Relaxed structures from a DFT study of a 5-layer stack of BN in Ab Ca Bc Ca Ab stacking; sites lettered from the bottom, anions in capitals

They can include metastable forms, forms that only their symmetry keeps from distorting, and reference structures, such as a clean host or a free molecule. Many lattices were held, and may come from another functional.

A free-standing sheet (5 B and 5 N atoms), relaxed in r2SCAN+rVV10:
10
Lattice="2.1632 -1.2489 0 2.1632 1.2489 0 0 0 27" pbc="T T F"
N 0 0 6.961
B 1.442 0 6.962
B 0 0 10.238
N 2.884 0 10.239
N 1.442 0 13.5
B 2.884 0 13.5
B 0 0 16.762
N 2.884 0 16.761
N 0 0 20.039
B 1.442 0 20.038

A free-standing sheet (5 B and 5 N atoms), relaxed in rev-vdW-DF2:
10
Lattice="2.1726 -1.2544 0 2.1726 1.2544 0 0 0 27" pbc="T T F"
N 0 0 6.969
B 1.448 0 6.97
B 0 0 10.241
N 2.897 0 10.242
N 1.448 0 13.5
B 2.897 0 13.5
B 0 0 16.759
N 2.897 0 16.758
N 0 0 20.031
B 1.448 0 20.03

A free-standing sheet (5 B and 5 N atoms), relaxed in optB86b-vdW:
10
Lattice="2.1739 -1.2551 0 2.1739 1.2551 0 0 0 27" pbc="T T F"
N 0 0 6.994
B 1.449 0 6.995
B 0 0 10.252
N 2.899 0 10.253
N 1.449 0 13.5
B 2.899 0 13.5
B 0 0 16.748
N 2.899 0 16.747
N 0 0 20.006
B 1.449 0 20.005

A free-standing sheet (5 B and 5 N atoms), relaxed in LDA:
10
Lattice="2.156 -1.2447 0 2.156 1.2447 0 0 0 27" pbc="T T F"
N 0 0 7.042
B 1.437 0 7.044
B 0 0 10.27
N 2.875 0 10.271
N 1.437 0 13.5
B 2.875 0 13.5
B 0 0 16.73
N 2.875 0 16.729
N 0 0 19.958
B 1.437 0 19.956
